Relaxed crystal structures

Eu3Ge5 (P-62m), relaxed in r2SCAN:
{"group": "P-62m", "cell": {"a": 7.168, "c": 4.393}, "sites": [["Eu", "3f", 0.344, 0, 0], ["Ge", "2d", "1/3", "2/3", 0.5], ["Ge", "3g", 0.701, 0, 0.5]]}
